Relaxed structures from a DFT study of N on O's site in amorphous InGaZnO4 of low density (5.24 g/cm³)

They can include metastable forms and reference structures, such as a clean host or a free molecule. Learned potentials proposed many of the starting structures, and made any amorphous part.

A periodic cell (24 Ga, 24 In, 1 N, 95 O and 24 Zn atoms, charge +1), relaxed in r2SCAN:
168
Lattice="13.4954 0 0 0 13.4954 0 0 0 13.4954" pbc="T T T"
Zn 11.75 1.663 0.138
Ga 6.073 7.67 0.074
O 9.78 1.486 0.264
O 2.038 12.633 0.37
In 8.885 13.113 0.434
O 4.521 0.995 0.452
O 4.89 10.853 0.5
O 6.038 5.901 0.627
O 2.555 6.303 0.648
O 2.034 9.528 0.582
O 12.854 10.402 0.568
O 12.996 0.16 0.65
Ga 0.75 5.977 0.729
Zn 8.468 2.761 0.798
O 0.618 4.163 1.043
Zn 8.989 8.288 1.081
Ga 11.121 10.49 1.069
Zn 2.96 11.092 1.125
In 5.689 12.69 1.084
O 10.521 12.195 1.248
Zn 2.263 3.135 1.303
O 4.722 8.024 1.337
Zn 0.418 9.091 1.496
O 13.383 7.132 1.837
Zn 1.088 0.051 1.87
In 4.255 5.884 1.852
O 7.59 12.233 1.903
O 3.754 3.853 2.141
O 11.904 2.017 2.166
O 10.245 7.45 2.264
Zn 4.992 9.627 2.278
In 11.703 13.408 2.422
Zn 13.136 3.454 2.491
In 4.377 1.777 2.584
O 8.83 3.096 2.638
Zn 11.647 6.292 2.612
O 2.134 1.479 2.684
O 8.606 9.402 2.759
O 11.358 10.14 2.93
O 6.103 2.821 3.008
O 11.5 4.441 3.007
O 4.916 13.278 2.986
O 3.475 10.612 3.061
Ga 7.937 11.016 3.202
O 13.399 12.496 3.189
Ga 10.496 2.631 3.268
O 10.124 0.694 3.539
Ga 10.177 8.812 3.495
O 0.53 9.461 3.461
O 6.217 10.305 3.727
O 4.84 6.025 3.826
Zn 0.533 7.415 3.842
Ga 12.882 10.835 3.825
Ga 7.642 2.683 3.974
O 2.363 7.566 4.135
O 0.33 3.448 4.337
Zn 2.343 9.537 4.3
In 4.561 11.843 4.399
In 5.236 4.149 4.474
O 12.476 6.55 4.529
O 8.879 11.703 4.629
In 1.862 2.193 4.653
Ga 8.994 0.044 4.825
O 3.891 2.557 4.787
O 10.482 3.041 5.088
In 12.084 4.406 5.076
O 7.72 1.286 5.164
O 7.148 3.909 5.321
O 10.33 8.482 5.265
In 3.726 6.77 5.444
Ga 6.258 9.583 5.502
O 12.37 11.098 5.567
O 4.761 8.589 5.708
O 2.848 11.917 5.7
Zn 10.579 11.62 5.939
N 2.316 10.553 6.063
O 5.752 11.309 6.085
O 4.393 4.853 6.445
In 11.875 7.381 6.37
O 9.967 13.443 6.441
O 2.274 1.411 6.614
O 7.498 8.766 6.612
Zn 10.455 1.876 6.653
Ga 9.308 8.959 6.722
Zn 3.85 2.711 6.81
O 0.006 8.524 6.913
O 11.935 5.324 6.952
In 7.278 2.832 7.073
In 0.308 10.721 7.098
O 12.228 2.381 7.156
O 2.83 7.369 7.258
Zn 2.744 13.036 7.277
In 3.626 9.356 7.401
O 9.708 10.625 7.365
O 5.416 2.001 7.649
In 0.515 1.486 7.814
O 10.446 7.947 7.801
O 0.944 3.618 7.853
O 0.916 12.779 7.913
O 8.902 1.977 8.018
Ga 12.649 4.014 7.996
Ga 1.239 7.784 8.045
In 5.957 11.538 8.131
Zn 8.902 13.44 8.143
Ga 5.046 5.142 8.175
O 6.793 4.501 8.425
Zn 6.663 8.118 8.395
O 5.383 9.632 8.507
O 4.149 12.677 8.586
O 12.477 10.966 8.735
O 1.84 9.418 8.828
O 5.32 6.797 8.933
Ga 10.665 10.822 8.949
O 7.145 12.952 8.925
O 3.71 4.255 9.11
Zn 1.795 4.773 9.086
O 0.669 6.402 9.094
O 8.262 7.22 9.311
O 10.117 12.523 9.343
In 5.521 0.991 9.437
Ga 10.008 7.85 9.58
O 13.275 1.127 9.7
Ga 7.738 5.463 9.738
O 12.128 3.895 9.753
In 0.073 12.508 9.893
Zn 8.807 2.41 10.03
O 9.116 4.333 10.151
O 9.917 9.596 10.194
Zn 10.781 5.092 10.327
Ga 3.635 12.274 10.385
O 11.333 6.894 10.5
O 7.124 1.649 10.62
Ga 12.095 2.204 10.567
O 10.402 1.491 10.737
Ga 1.902 9.734 10.674
Zn 5.141 6.638 10.827
O 2.178 13.275 10.826
Ga 3.548 3.754 10.937
O 1.734 4.096 10.963
In 13.452 6.878 10.965
O 3.576 10.53 10.974
Ga 10.469 13.148 11.027
O 4.244 2.063 11.146
O 5.157 13.079 11.086
O 0.679 10.958 11.195
Zn 7.174 12.588 11.16
O 6.938 5.859 11.349
O 6.904 10.644 11.268
O 1.623 8.085 11.484
O 12.173 12.737 11.514
O 4.521 4.972 11.888
In 8.727 10.026 11.965
Zn 5.226 10.185 12.038
O 9.124 12.258 11.961
O 4.88 8.104 12.124
O 12.556 2.756 12.268
In 5.957 1.64 12.395
Ga 0.643 3.694 12.435
In 2.87 0.726 12.542
O 0.024 5.61 12.546
Ga 6.227 4.803 12.669
In 0.085 11.976 12.956
O 1.887 2.418 13.09
O 6.988 13.482 13.111
O 6.975 3.25 13.233
In 3.028 8.053 13.157
O 7.625 8.494 13.285
O 10.054 9.544 13.46

A periodic cell (24 Ga, 24 In, 1 N, 95 O and 24 Zn atoms, charge +1), relaxed in HSE06:
168
Lattice="13.4954 0 0 0 13.4954 0 0 0 13.4954" pbc="T T T"
Zn 11.742 1.675 0.128
Ga 6.073 7.666 0.082
O 9.769 1.474 0.266
O 4.524 0.99 0.448
O 2.016 12.641 0.379
In 8.878 13.108 0.431
O 4.889 10.88 0.512
O 6.051 5.899 0.631
O 2.042 9.518 0.587
O 12.84 10.417 0.558
O 12.974 0.163 0.651
Ga 0.76 5.965 0.715
O 2.561 6.301 0.657
Zn 8.483 2.771 0.805
O 0.606 4.16 1.034
Zn 8.985 8.284 1.082
Ga 11.111 10.497 1.071
Zn 2.957 11.095 1.111
In 5.687 12.703 1.102
Zn 2.224 3.105 1.295
O 4.728 8.015 1.338
O 10.499 12.193 1.267
Zn 0.409 9.103 1.481
In 4.271 5.834 1.823
O 13.385 7.123 1.813
Zn 1.072 0.051 1.883
O 7.585 12.253 1.909
O 3.758 3.811 2.049
O 11.878 2.025 2.16
O 10.22 7.439 2.277
Zn 4.98 9.62 2.281
In 11.684 13.421 2.41
Zn 13.099 3.471 2.476
In 4.383 1.812 2.577
Zn 11.645 6.304 2.59
O 2.13 1.487 2.706
O 8.81 3.075 2.657
O 8.607 9.413 2.755
O 11.352 10.122 2.923
O 11.472 4.453 2.996
O 4.902 13.311 2.994
O 6.062 2.867 3.098
O 3.473 10.622 3.062
Ga 7.935 11.023 3.193
O 13.361 12.502 3.185
Ga 10.482 2.628 3.279
O 0.516 9.475 3.446
Ga 10.163 8.805 3.496
O 10.145 0.698 3.567
O 6.221 10.316 3.718
O 4.804 6.011 3.781
Zn 0.526 7.424 3.819
Ga 12.862 10.838 3.818
Ga 7.627 2.684 4.001
O 2.345 7.582 4.157
O 0.311 3.477 4.322
Zn 2.327 9.545 4.296
In 4.556 11.846 4.376
O 12.468 6.562 4.525
In 1.834 2.238 4.641
In 5.263 4.212 4.569
O 8.881 11.707 4.614
Ga 8.986 0.041 4.819
O 3.852 2.637 4.813
In 12.07 4.435 5.046
O 10.498 3.054 5.09
O 7.712 1.271 5.152
O 10.325 8.464 5.262
O 7.184 3.911 5.362
In 3.754 6.832 5.418
Ga 6.26 9.62 5.5
O 12.363 11.095 5.561
O 4.743 8.662 5.677
O 2.852 11.874 5.698
Zn 10.564 11.616 5.939
O 5.78 11.368 6.043
N 2.298 10.55 6.073
O 4.518 5.082 6.41
In 11.875 7.367 6.371
O 9.95 13.438 6.439
O 2.225 1.322 6.543
Zn 10.467 1.86 6.636
O 7.494 8.783 6.602
Zn 3.941 2.291 6.714
Ga 9.305 8.932 6.718
O 11.977 5.303 6.933
O 13.475 8.511 6.954
In 7.321 2.902 7.13
In 0.28 10.697 7.089
O 12.244 2.33 7.152
O 2.824 7.411 7.239
Zn 2.693 12.95 7.283
In 3.606 9.367 7.395
O 9.727 10.588 7.362
O 5.485 1.986 7.683
In 0.512 1.447 7.819
O 10.432 7.902 7.79
O 0.945 3.56 7.874
O 0.882 12.756 7.925
O 8.915 1.991 8.029
Ga 12.654 3.969 7.969
Ga 1.249 7.786 8.057
In 5.927 11.589 8.079
Zn 8.896 13.449 8.145
Ga 5.051 5.202 8.163
O 6.795 4.533 8.445
Zn 6.659 8.151 8.396
O 5.375 9.684 8.448
O 4.131 12.691 8.575
O 12.466 10.954 8.734
O 1.839 9.418 8.846
O 7.134 12.951 8.911
O 5.348 6.833 8.964
Ga 10.655 10.812 8.951
O 3.739 4.335 9.135
Zn 1.808 4.742 9.077
O 0.708 6.402 9.113
O 8.276 7.236 9.33
O 10.099 12.505 9.348
In 5.569 0.991 9.476
Ga 10.026 7.842 9.578
O 13.27 1.092 9.7
O 12.106 3.856 9.715
Ga 7.748 5.487 9.755
In 0.043 12.481 9.892
Zn 8.83 2.429 10.055
O 9.125 4.356 10.163
O 9.93 9.582 10.2
Zn 10.81 5.083 10.332
Ga 3.648 12.283 10.382
O 11.362 6.892 10.493
O 7.144 1.668 10.644
Ga 12.099 2.184 10.555
O 10.411 1.47 10.743
Ga 1.907 9.745 10.685
Zn 5.148 6.633 10.848
O 2.213 13.289 10.843
Ga 3.584 3.767 10.927
O 1.763 4.065 10.961
In 13.475 6.885 10.963
O 3.581 10.542 10.97
Ga 10.458 13.131 11.026
O 4.282 2.076 11.147
O 5.18 13.074 11.064
O 0.7 10.987 11.205
Zn 7.166 12.552 11.188
O 6.916 10.617 11.298
O 6.949 5.857 11.366
O 1.612 8.108 11.508
O 12.159 12.711 11.511
O 4.538 4.968 11.911
In 8.735 10.002 11.967
Zn 5.222 10.178 12.047
O 9.122 12.246 11.972
O 4.869 8.103 12.145
O 12.551 2.763 12.247
In 5.969 1.643 12.408
Ga 0.651 3.679 12.411
O 0.056 5.604 12.524
In 2.871 0.727 12.552
Ga 6.242 4.801 12.679
In 0.071 11.991 12.96
O 1.848 2.38 13.088
O 6.98 13.481 13.123
In 3.031 8.045 13.177
O 6.973 3.247 13.251
O 7.627 8.474 13.28
O 10.049 9.546 13.464

A periodic cell (24 Ga, 24 In, 96 O and 24 Zn atoms), relaxed in r2SCAN:
168
Lattice="13.4954 0 0 0 13.4954 0 0 0 13.4954" pbc="T T T"
O 10.095 9.504 0.003
Zn 11.772 1.686 0.139
Ga 6.09 7.69 0.147
O 7.171 0.638 0.32
O 9.875 1.4 0.257
O 4.489 1.006 0.431
In 8.947 13.041 0.441
O 2.004 12.641 0.472
O 12.916 10.376 0.623
O 4.885 10.939 0.554
O 13.01 0.183 0.678
O 6.064 5.918 0.669
O 2.592 6.311 0.688
Zn 8.319 2.463 0.798
Ga 0.794 5.996 0.769
O 2.143 9.568 0.78
O 0.565 4.195 1.072
Zn 9.059 8.191 1.111
Ga 11.179 10.415 1.12
In 5.784 12.755 1.08
Zn 3.003 11.196 1.258
O 10.582 12.122 1.258
Zn 2.157 3.105 1.373
O 4.742 8.051 1.406
Zn 0.5 9.14 1.632
O 7.639 11.844 1.643
In 4.299 5.819 1.863
O 13.491 7.17 1.917
Zn 1.072 0.061 1.958
O 3.671 3.846 2.132
O 11.893 2.032 2.191
O 10.382 7.398 2.243
Zn 4.931 9.664 2.342
In 11.69 13.421 2.412
Zn 13.097 3.47 2.517
In 4.411 1.858 2.555
O 8.758 2.956 2.623
Zn 11.799 6.28 2.635
O 2.127 1.498 2.717
O 8.639 9.178 2.835
O 5.116 13.408 2.937
O 6.04 3.021 3.05
O 11.458 4.456 3.038
O 11.408 10.049 2.978
Ga 8.008 10.838 3.105
O 13.36 12.517 3.25
Ga 10.438 2.605 3.262
O 3.583 10.837 3.253
Ga 10.25 8.693 3.539
O 10.142 0.666 3.558
O 0.608 9.57 3.6
O 6.287 10.208 3.673
O 4.833 6.013 3.823
Ga 12.857 10.863 3.9
Ga 7.548 2.567 3.96
Zn 0.607 7.506 3.966
O 2.422 7.777 4.227
O 0.355 3.541 4.333
Zn 2.437 9.746 4.44
O 9.036 11.607 4.436
In 5.001 12 4.403
O 12.565 6.558 4.582
In 1.858 2.26 4.681
In 5.238 4.191 4.677
Ga 8.933 13.433 4.728
O 3.93 2.495 4.792
O 7.499 0.995 4.882
O 10.478 3.004 5.087
In 12.065 4.386 5.071
O 10.35 8.369 5.317
O 7.182 3.754 5.397
In 3.834 6.943 5.425
Ga 6.367 9.564 5.514
O 12.334 11.077 5.644
O 4.69 8.867 5.707
O 6.446 11.364 5.898
Zn 10.493 11.553 5.929
O 4.285 12.895 6.138
Zn 4.227 1.35 6.335
O 2.231 10.598 6.34
O 2.067 1.072 6.372
O 4.614 5.259 6.43
In 11.883 7.295 6.438
O 9.83 13.386 6.403
Zn 10.423 1.798 6.611
O 7.495 8.58 6.611
Ga 9.296 8.835 6.766
O 11.939 5.23 6.973
O 13.469 8.479 7.016
Zn 2.581 12.574 7.004
O 12.213 2.227 7.161
In 0.189 10.622 7.216
In 7.238 2.983 7.278
O 2.835 7.418 7.279
O 9.685 10.522 7.37
In 3.591 9.36 7.54
O 5.456 1.953 7.66
In 5.671 11.899 7.708
In 0.546 1.342 7.773
O 0.937 3.491 7.859
O 10.447 7.857 7.863
O 8.886 1.988 8.009
Ga 12.637 3.862 7.967
O 0.893 12.605 7.969
Ga 1.257 7.754 8.108
Zn 8.785 13.447 8.101
Ga 4.992 5.348 8.21
O 5.389 9.918 8.362
O 6.72 4.632 8.52
Zn 6.624 8.315 8.471
O 12.373 10.933 8.835
O 4.068 12.823 8.79
O 1.819 9.399 8.925
O 7.039 12.94 8.857
O 5.288 7.005 9.01
Ga 10.555 10.818 8.985
Zn 1.767 4.689 9.067
O 0.683 6.374 9.143
O 3.705 4.516 9.215
O 8.242 7.315 9.381
O 9.962 12.509 9.361
In 5.446 1.028 9.505
O 13.285 1.056 9.688
O 12.109 3.83 9.723
Ga 10.012 7.858 9.65
Ga 7.734 5.559 9.799
In 0.014 12.456 9.948
Zn 8.809 2.439 10.048
O 9.108 4.381 10.099
Zn 10.81 5.081 10.28
O 9.892 9.598 10.268
O 11.35 6.883 10.539
Ga 3.702 12.309 10.541
O 7.13 1.654 10.601
Ga 12.113 2.155 10.559
O 10.398 1.487 10.707
Ga 1.91 9.758 10.767
Zn 7.173 12.358 10.767
Zn 5.114 6.683 10.889
Ga 3.569 3.82 10.959
O 1.731 4.077 10.97
In 13.48 6.896 11.006
O 2.191 13.231 10.999
Ga 10.38 13.156 11.036
O 4.264 2.106 11.112
O 3.582 10.541 11.06
O 6.892 10.526 11.316
O 0.641 10.947 11.264
O 5.293 13.07 11.294
O 6.926 5.934 11.397
O 1.622 8.124 11.601
O 12.077 12.701 11.551
O 8.95 12.299 11.932
O 4.512 5.022 11.961
In 8.703 9.979 12.066
O 12.569 2.752 12.245
O 4.888 8.14 12.211
Zn 5.213 10.21 12.152
In 5.985 1.616 12.39
Ga 0.637 3.717 12.439
O 0.053 5.633 12.584
In 2.826 0.749 12.652
Ga 6.238 4.833 12.694
In 0.068 11.995 13.013
O 1.845 2.447 13.127
O 6.984 3.282 13.158
In 3.057 8.096 13.269
O 7.675 8.444 13.346

A periodic cell (24 Ga, 24 In, 1 N, 95 O and 24 Zn atoms, net moment 1 μB), relaxed in r2SCAN:
168
Lattice="13.4954 0 0 0 13.4954 0 0 0 13.4954" pbc="T T T"
O 9.979 9.55 0.03
Zn 11.757 1.702 0.099
O 9.784 1.558 0.18
O 4.703 11.091 0.154
Ga 6.021 7.74 0.291
In 8.928 13.172 0.304
O 4.524 0.957 0.354
O 1.977 12.584 0.418
O 12.805 10.373 0.585
O 13.002 0.223 0.652
Ga 0.735 5.937 0.711
O 2.525 6.288 0.692
O 2.009 9.568 0.655
Zn 8.506 2.795 0.825
O 6.077 5.936 0.757
O 0.626 4.107 0.979
Ga 11.075 10.521 1.075
O 10.623 12.276 1.068
Zn 2.168 2.923 1.212
Zn 8.915 8.33 1.19
Zn 3.046 11.077 1.199
In 5.815 12.498 1.157
O 4.647 8.021 1.523
Zn 0.392 9.106 1.531
O 3.778 3.701 1.716
In 4.226 5.716 1.81
O 13.404 7.115 1.846
Zn 1.08 0.027 1.903
O 7.824 12.437 1.888
O 11.865 2.082 2.119
O 10.233 7.508 2.315
Zn 13.118 3.492 2.446
In 11.668 13.47 2.383
In 4.489 1.89 2.469
Zn 11.656 6.36 2.624
O 2.113 1.48 2.658
O 8.815 3.174 2.655
O 8.475 9.369 2.927
O 11.222 10.224 2.948
O 6.059 10.802 2.887
O 5.067 13.471 2.88
O 11.492 4.495 2.982
Zn 4.845 9.244 2.984
O 6.042 3.123 3.112
Ga 7.886 11.078 3.133
O 3.395 10.751 3.198
O 13.322 12.535 3.217
Ga 10.485 2.693 3.263
O 10.136 0.779 3.523
O 0.424 9.535 3.488
Ga 10.111 8.851 3.563
O 4.362 5.819 3.826
Ga 12.755 10.888 3.837
Zn 0.556 7.495 3.862
Ga 7.597 2.823 3.99
In 4.846 11.938 4.226
O 0.365 3.537 4.266
O 2.321 7.867 4.282
Zn 2.192 9.819 4.433
O 12.524 6.562 4.529
O 8.933 11.778 4.499
In 1.847 2.231 4.605
Ga 8.946 0.109 4.736
O 3.903 2.533 4.736
In 5.181 4.229 4.777
O 5.078 8.614 4.878
In 12.121 4.429 5.033
O 7.665 1.344 5.084
O 10.507 3.088 5.088
O 10.359 8.417 5.303
O 7.186 4.003 5.414
In 3.79 7.038 5.44
O 12.228 11.083 5.584
O 6.352 11.166 5.617
Zn 10.406 11.604 5.886
Ga 6.239 9.378 6.014
O 4.292 12.915 6.02
O 2.102 1.07 6.322
Zn 4.228 1.374 6.252
N 2.116 10.552 6.25
In 11.91 7.309 6.393
O 9.894 13.472 6.38
O 4.644 5.386 6.5
Zn 10.476 1.866 6.614
O 7.601 8.376 6.757
Ga 9.355 8.829 6.787
O 12.022 5.259 6.946
O 0.011 8.465 6.943
Zn 2.544 12.59 6.902
O 12.272 2.28 7.12
In 7.316 2.934 7.148
In 0.086 10.647 7.138
O 2.995 7.747 7.286
O 9.65 10.54 7.346
In 5.728 11.941 7.449
O 5.428 2.038 7.587
In 0.569 1.356 7.73
O 1.016 3.491 7.817
O 5.535 9.705 7.787
Ga 12.722 3.902 7.943
O 10.531 7.88 7.866
In 3.439 9.753 7.869
O 0.856 12.657 7.874
O 8.943 2.037 8.02
Ga 1.319 7.785 8.032
Zn 8.813 13.477 8.049
Ga 5.11 5.31 8.261
O 3.794 11.872 8.428
O 6.965 13.121 8.507
O 6.818 4.541 8.554
Zn 6.81 8.066 8.555
O 12.377 10.947 8.812
Ga 10.557 10.809 8.946
Zn 1.884 4.649 9.027
O 0.821 6.347 9.034
O 1.654 9.392 8.998
O 5.402 6.931 9.139
O 3.802 4.508 9.263
O 9.973 12.507 9.281
In 5.659 1.166 9.443
O 8.38 7.174 9.5
O 13.366 1.064 9.662
O 12.188 3.82 9.694
Ga 10.124 7.808 9.658
Ga 7.808 5.428 9.895
In 0.115 12.453 9.917
Zn 8.895 2.398 10.051
O 9.931 9.562 10.229
O 9.203 4.308 10.255
Ga 3.666 12.119 10.275
Zn 10.895 5.033 10.352
Ga 12.164 2.129 10.514
O 11.464 6.835 10.509
O 10.468 1.434 10.676
O 7.244 1.619 10.683
O 5.197 13.031 10.737
Ga 1.848 9.687 10.841
O 3.6 10.347 10.839
O 2.272 13.175 10.786
In 0.097 6.772 10.92
Ga 3.613 3.802 11.002
O 1.781 4.113 10.965
Zn 5.164 6.612 11.004
Ga 10.453 13.096 10.95
O 4.38 2.122 11.059
O 6.891 10.517 11.209
Zn 7.059 12.456 11.22
O 0.671 10.963 11.297
O 6.964 5.797 11.473
O 12.156 12.721 11.483
O 1.626 8.036 11.619
O 9.107 12.206 11.89
In 8.702 9.977 11.983
Zn 5.202 10.131 12.039
O 4.519 4.977 12.075
O 12.545 2.76 12.203
O 4.872 8.083 12.285
In 5.978 1.619 12.429
Ga 0.659 3.646 12.39
O 0.01 5.556 12.531
In 2.88 0.569 12.564
Ga 6.234 4.801 12.822
O 1.824 2.271 12.961
In 0.017 11.991 13.021
O 6.949 13.374 13.032
O 6.953 3.219 13.336
In 3.036 8.076 13.323
O 7.564 8.535 13.395

A periodic cell (24 Ga, 24 In, 1 N, 95 O and 24 Zn atoms, net moment 1 μB), relaxed in HSE06:
168
Lattice="13.4954 0 0 0 13.4954 0 0 0 13.4954" pbc="T T T"
O 9.973 9.546 0.031
Zn 11.757 1.716 0.095
O 9.779 1.555 0.19
O 4.71 11.118 0.172
O 4.521 0.979 0.335
Ga 6.019 7.729 0.293
In 8.933 13.176 0.312
O 1.951 12.571 0.438
O 12.983 0.213 0.644
O 12.79 10.372 0.555
Ga 0.749 5.923 0.701
O 2.536 6.291 0.707
O 2.026 9.551 0.681
Zn 8.507 2.813 0.817
O 6.055 5.925 0.75
O 0.629 4.103 0.979
Ga 11.07 10.516 1.074
O 10.608 12.265 1.095
Zn 2.172 2.923 1.22
Zn 8.912 8.316 1.186
Zn 3.05 11.072 1.209
In 5.829 12.505 1.165
O 4.662 8.021 1.531
Zn 0.379 9.111 1.51
O 3.776 3.701 1.737
In 4.229 5.713 1.822
O 13.401 7.102 1.819
Zn 1.06 0.023 1.917
O 7.828 12.427 1.877
O 11.867 2.081 2.115
O 10.207 7.48 2.325
In 11.661 13.475 2.373
In 4.497 1.898 2.464
Zn 13.125 3.484 2.453
Zn 11.652 6.354 2.604
O 2.098 1.482 2.674
O 8.817 3.171 2.656
O 8.477 9.369 2.92
O 11.226 10.184 2.936
O 6.066 10.82 2.898
O 5.049 13.476 2.861
O 11.501 4.492 2.973
Zn 4.869 9.249 2.993
O 6.039 3.119 3.12
Ga 7.892 11.076 3.127
O 3.41 10.757 3.222
O 13.29 12.523 3.208
Ga 10.489 2.696 3.259
O 10.155 0.782 3.526
O 0.416 9.53 3.47
Ga 10.1 8.828 3.562
O 4.376 5.815 3.826
Zn 0.548 7.482 3.83
Ga 12.742 10.873 3.827
Ga 7.596 2.815 3.985
In 4.848 11.956 4.222
O 0.37 3.533 4.278
O 2.305 7.827 4.291
Zn 2.19 9.783 4.403
O 12.515 6.567 4.529
O 8.933 11.778 4.489
In 1.858 2.241 4.611
Ga 8.952 0.106 4.717
O 3.901 2.552 4.749
In 5.187 4.234 4.776
O 5.084 8.593 4.882
O 7.662 1.321 5.036
In 12.13 4.443 5.014
O 10.535 3.096 5.077
O 10.352 8.402 5.302
O 7.18 3.984 5.416
In 3.785 7.033 5.433
O 12.224 11.081 5.571
O 6.322 11.162 5.613
Zn 10.398 11.605 5.887
Ga 6.223 9.379 6.019
O 4.283 12.925 6.016
O 2.086 1.096 6.332
Zn 4.241 1.389 6.259
N 2.08 10.511 6.25
In 11.912 7.305 6.392
O 9.888 13.475 6.367
O 4.661 5.404 6.49
Zn 10.472 1.869 6.598
O 7.597 8.4 6.768
Ga 9.359 8.812 6.787
O 12.038 5.255 6.925
Zn 2.545 12.631 6.947
O 13.478 8.471 6.989
O 12.261 2.262 7.142
In 0.061 10.659 7.129
In 7.309 2.976 7.173
O 2.974 7.758 7.268
O 9.675 10.517 7.343
In 5.7 11.941 7.431
O 5.444 2.057 7.598
In 0.558 1.363 7.737
O 0.992 3.49 7.833
O 5.507 9.721 7.773
Ga 12.701 3.893 7.936
O 10.523 7.849 7.862
In 3.426 9.752 7.858
O 0.836 12.664 7.876
O 8.928 2.053 8.007
Ga 1.316 7.793 8.046
Zn 8.804 13.484 8.032
Ga 5.106 5.334 8.254
O 3.78 11.865 8.428
O 6.947 13.131 8.433
O 6.82 4.573 8.558
Zn 6.824 8.056 8.555
O 12.368 10.957 8.805
Ga 10.55 10.81 8.95
Zn 1.863 4.65 9.043
O 1.684 9.385 9.017
O 0.831 6.373 9.075
O 5.403 6.945 9.14
O 3.793 4.535 9.24
O 9.944 12.497 9.287
In 5.702 1.157 9.431
O 8.393 7.173 9.509
O 13.371 1.057 9.665
O 12.162 3.81 9.681
Ga 10.135 7.808 9.658
Ga 7.815 5.437 9.908
In 0.094 12.452 9.905
Zn 8.91 2.4 10.053
O 9.935 9.558 10.231
O 9.2 4.314 10.275
Ga 3.683 12.134 10.279
Zn 10.902 5.028 10.383
Ga 12.171 2.127 10.507
O 11.466 6.841 10.529
O 10.482 1.426 10.674
O 7.281 1.563 10.683
O 5.231 13.023 10.7
O 2.314 13.197 10.816
In 0.09 6.811 10.94
Ga 1.859 9.709 10.852
O 3.602 10.373 10.867
Ga 10.445 13.094 10.946
O 4.464 2.152 11.009
Ga 3.646 3.797 10.96
O 1.811 4.053 10.958
Zn 5.166 6.624 11.006
O 6.906 10.525 11.251
O 0.69 11.001 11.289
Zn 7.071 12.464 11.254
O 6.963 5.805 11.477
O 12.145 12.703 11.468
O 1.6 8.074 11.65
O 9.118 12.208 11.912
O 4.525 4.975 12.048
In 8.711 9.974 11.988
Zn 5.203 10.139 12.058
O 12.56 2.761 12.192
O 4.858 8.087 12.301
In 5.984 1.618 12.413
Ga 0.684 3.625 12.38
O 0.062 5.549 12.509
In 2.861 0.541 12.612
Ga 6.225 4.801 12.812
O 1.821 2.247 12.982
In -0.001 11.995 13.013
O 6.952 13.394 13.056
O 6.955 3.221 13.308
In 3.038 8.07 13.34
O 7.563 8.508 13.389
